Relaxed surfaces of ThLiSb2 (P4/nmm)

Miller indices refer to the conventional cell with roughly a = 4.4 Å, c = 10.7 Å. A slab's termination, or an adsorbate's site, needn't be the most stable one. Unless it was free, the lattice is the bulk crystal's, which may come from another functional.

A (102) slab (8 Li, 16 Sb and 8 Th atoms), relaxed in r2SCAN+rVV10:
32
Lattice="4.3654 0 0 0 13.8513 0 0 0 27.4815" pbc="T T F"
Sb 1.091 4.844 7.667
Li 1.091 11.622 7.793
Th 1.091 1.643 8.224
Sb 1.091 8.984 8.512
Sb 3.274 13.198 8.866
Th 3.274 6.786 9.282
Sb 3.274 3.587 9.449
Li 3.274 10.342 9.453
Sb 1.091 2.128 11.241
Li 1.091 9.021 11.233
Th 1.091 12.69 11.354
Sb 1.091 6.244 11.756
Sb 3.274 10.438 12.354
Th 3.274 3.979 12.731
Sb 3.274 0.72 12.902
Li 3.274 7.65 12.888
Li 1.091 6.294 14.593
Sb 1.091 13.224 14.58
Th 1.091 9.965 14.751
Sb 1.091 3.507 15.127
Sb 3.274 7.7 15.726
Th 3.274 1.254 16.127
Li 3.274 4.923 16.248
Sb 3.274 11.816 16.24
Li 1.091 3.603 18.029
Sb 1.091 10.358 18.032
Th 1.091 7.158 18.199
Sb 1.091 0.746 18.615
Sb 3.274 4.961 18.969
Th 3.274 12.301 19.258
Li 3.274 2.322 19.688
Sb 3.274 9.1 19.814

A (001) slab (2 Li, 4 Sb and 2 Th atoms), relaxed in r2SCAN+rVV10 with the first 3 atoms held:
8
Lattice="4.3654 0 0 0 4.3654 0 0 0 24.5858" pbc="T T F"
Th 3.274 3.274 10.789
Sb 3.274 1.091 13.187
Sb 1.091 3.274 13.187
Li 3.274 1.091 7.95
Li 1.091 3.274 7.95
Sb 1.091 1.091 9.586
Th 1.091 1.091 15.726
Sb 3.274 3.274 16.604

A (112) slab (8 Li, 16 Sb and 8 Th atoms), relaxed in r2SCAN+rVV10:
32
Lattice="6.1736 0 0 0 12.3994 0 0 0 24.5481" pbc="T T F"
Sb 0 11.675 7.878
Sb 1.511 3.138 8.086
Sb 4.662 3.138 8.086
Li 1.404 9.324 8.258
Li 4.769 9.324 8.258
Th 3.087 5.779 8.417
Th 3.087 0.291 8.482
Sb 0 6.909 8.613
Sb 3.087 10.076 10.443
Th 0 4.41 10.779
Sb 1.544 1.588 10.95
Sb 4.63 1.588 10.95
Li 1.524 7.77 10.876
Li 4.65 7.77 10.876
Th 0 11.135 11.018
Sb 3.087 5.481 11.484
Sb 0 8.559 13.064
Th 3.087 2.905 13.53
Sb 1.543 0.053 13.599
Sb 4.63 0.053 13.599
Li 1.563 6.27 13.672
Li 4.61 6.27 13.672
Th 3.087 9.63 13.769
Sb 0 3.964 14.105
Sb 3.087 7.132 15.935
Th 0 1.35 16.067
Th 0 8.261 16.131
Li 1.683 4.716 16.29
Li 4.491 4.716 16.29
Sb 1.575 10.902 16.462
Sb 4.598 10.902 16.462
Sb 3.087 2.366 16.67

A (103) slab (8 Li, 16 Sb and 8 Th atoms), relaxed in r2SCAN+rVV10 with the first 12 atoms held:
32
Lattice="4.3654 0 0 0 16.9453 0 0 0 27.1689" pbc="T T F"
Th 1.091 14.618 11.497
Sb 1.091 0.881 11.965
Li 3.274 9.354 11.965
Sb 3.274 12.175 11.962
Sb 1.091 4.846 13.354
Li 1.091 7.667 13.35
Sb 3.274 16.14 13.35
Th 3.274 2.403 13.818
Th 1.091 11.244 14.268
Li 3.274 5.98 14.736
Sb 3.274 8.801 14.732
Sb 1.091 14.453 14.736
Li 1.091 14.443 8.008
Th 1.091 1.088 8.914
Sb 1.091 4.298 9.073
Sb 3.274 15.655 9.12
Li 3.274 12.852 9.326
Sb 3.274 2.732 10.533
Li 1.091 10.966 10.539
Sb 1.091 8.195 10.7
Th 3.274 5.904 11.075
Sb 1.091 1.481 16.136
Sb 3.274 12.752 16.085
Li 1.091 4.354 16.21
Th 3.274 16.007 16.632
Th 1.091 7.811 17.037
Sb 3.274 5.529 17.411
Li 3.274 2.788 17.566
Sb 1.091 10.971 17.562
Sb 1.091 14.954 18.8
Sb 3.274 9.455 19.033
Th 3.274 12.734 19.145
